Relaxed structures from a DFT study of a free-standing (001) film of 2 cation layers cut from polar orthorhombic (Pca21) HfO2; polar axis c, with 1 × (OH⁻ added on the positive face and H⁺ added on the negative face) per 26 Å² cell

They can include metastable forms, forms that only their symmetry keeps from distorting, and reference structures, such as a clean host or a free molecule. Many lattices were held, and may come from another functional. Learned potentials proposed many of the starting structures, and made any amorphous part.

A film (2 H, 4 Hf and 9 O atoms), relaxed in r2SCAN+rVV10:
15
Lattice="5.0147 0 0 0 5.2247 0 0 0 19.8" pbc="T T F"
H 1.48 2.102 7.007
O 2.175 1.423 7.147
O 0.392 3.323 7.727
O 4.405 0.536 8.066
Hf 3.825 2.348 8.434
Hf 1.17 5.115 8.37
O 2.672 3.892 9.303
O 2.226 1.269 9.635
O 0.363 4.57 10.314
O 4.634 2 10.355
Hf 3.542 0.124 10.753
Hf 1.508 2.85 10.778
O 2.692 4.024 11.898
O 2.398 1.458 12.127
H 2.835 1.999 12.793
